Relaxed structures: In0.4375Ga0.5625As/Al0.5Ga0.5As0.625Sb0.375 on In0.4375Ga0.5625As(001)

Each layer is strained to the substrate's lattice, and an alloy is one quasirandom cell.

Bulk Al0.5Ga0.5As0.625Sb0.375, strained in its (001) plane (8 Al, 10 As, 8 Ga and 6 Sb atoms), relaxed in r2SCAN+rVV10:
32
Lattice="8.2604 0 0 0 8.2604 0 0 0 11.6598" pbc="T T T"
Ga 4.067 4.134 0.602
Al 4.105 8.259 0.702
Al 0.123 4.129 0.812
Al 0.005 0 0.915
As 2.129 0.002 2.181
As 2.16 4.13 2.187
Sb 6.143 4.131 2.188
As 6.119 8.254 2.185
Al 2.182 2.047 3.567
Al 2.179 6.215 3.559
Al 6.067 1.959 3.675
Ga 6.078 6.28 3.674
Sb 0.028 2.031 5.103
As 4.089 2.032 5.108
Sb 0.025 6.235 5.1
As 4.088 6.231 5.098
Ga 4.062 4.137 6.436
Ga 4.104 8.256 6.54
Ga 0.107 4.135 6.633
Al 0.006 0.002 6.764
As 6.116 0.002 8.028
As 2.15 4.135 8.003
Sb 6.147 4.132 8.011
As 2.131 8.258 8.019
Al 2.182 2.052 9.385
Ga 2.171 6.209 9.396
Ga 6.07 1.983 9.498
Ga 6.073 6.282 9.495
Sb 0.022 2.029 10.915
As 4.084 2.033 10.933
Sb 0.023 6.228 10.917
As 4.088 6.227 10.929

A superlattice of the two layers (14 Al, 39 As, 24 Ga, 10 In and 9 Sb atoms), relaxed in r2SCAN:
96
Lattice="8.2604 0 0 0 8.2604 0 0 0 35.01" pbc="T T T"
Ga 4.144 4.15 0.669
Ga 4.118 8.241 0.741
In 8.219 4.149 0.827
In 8.257 8.247 0.87
As 2.195 4.216 2.17
As 6.062 0.005 2.29
As 6.036 4.128 2.254
As 2.187 8.176 2.261
Ga 6.117 6.18 3.646
In 2.126 2.097 3.705
Ga 6.104 2.084 3.668
Ga 2.134 6.165 3.654
As 8.251 6.109 4.941
As 8.133 2.164 5.06
As 4.131 6.19 5.115
As 4.236 2.066 5.241
Ga 4.157 4.167 6.535
Ga 8.208 4.175 6.482
Ga 4.165 8.221 6.538
In 8.219 8.229 6.504
As 2.057 4.135 7.826
As 2.165 0.004 7.922
As 6.179 4.24 7.945
As 6.088 8.159 8.039
In 2.135 2.097 9.475
In 6.139 2.096 9.475
In 2.124 6.172 9.47
Ga 6.14 6.174 9.468
As 8.153 6.187 10.831
As 0.005 2.072 10.954
As 4.244 6.168 11.053
As 4.142 2.086 11.178
In 8.212 8.218 12.449
Ga 4.176 4.166 12.531
In 8.226 4.171 12.473
Ga 4.186 8.219 12.482
As 2.148 4.244 13.915
As 2.154 8.137 13.851
As 6.124 4.132 14.042
As 6.116 8.256 14.027
In 2.084 2.033 15.324
Ga 6.165 2.065 15.416
Ga 2.098 6.22 15.363
Ga 6.176 6.193 15.417
As 8.191 2.044 16.836
As 0.028 6.215 16.764
As 4.115 6.212 16.795
As 4.193 2.045 16.864
Al 0.095 4.145 18.142
Ga 4.073 4.146 18.146
Al 4.151 8.242 18.212
Al 8.246 8.244 18.22
As 2.084 -0.001 19.561
As 2.092 4.127 19.603
Sb 6.19 4.147 19.647
As 6.179 8.236 19.633
Al 2.15 2.037 20.973
Al 2.15 6.219 20.967
Al 6.099 1.955 21.1
Ga 6.114 6.282 21.134
As 4.086 2.028 22.497
As 4.081 6.231 22.5
Sb 0.035 2.026 22.554
Sb 0.043 6.237 22.563
Ga 4.06 4.133 23.849
Ga 4.102 8.257 23.954
Ga 0.113 4.13 24.077
Al 0.012 0.003 24.211
As 2.156 4.131 25.435
Sb 6.145 4.13 25.441
As 6.117 0 25.457
As 2.137 8.259 25.453
Al 2.18 2.052 26.815
Ga 2.171 6.207 26.827
Ga 6.077 1.979 26.932
Ga 6.08 6.282 26.93
As 4.083 2.03 28.348
Sb 0.03 2.029 28.367
Sb 0.031 6.227 28.374
As 4.088 6.228 28.35
Ga 4.069 4.129 29.667
Al 4.097 0.002 29.775
Al 0.131 4.125 29.936
Al 0.024 0.003 30.04
As 2.166 0.004 31.31
As 6.094 0.009 31.253
As 2.198 4.127 31.283
Sb 6.116 4.12 31.274
Al 2.24 2.064 32.695
Al 2.236 6.197 32.679
Ga 6.027 6.294 32.724
Al 6.016 1.949 32.771
Sb 0.015 2.049 34.084
Sb 8.257 6.217 34.05
As 4.107 2.038 34.319
As 4.126 6.224 34.277
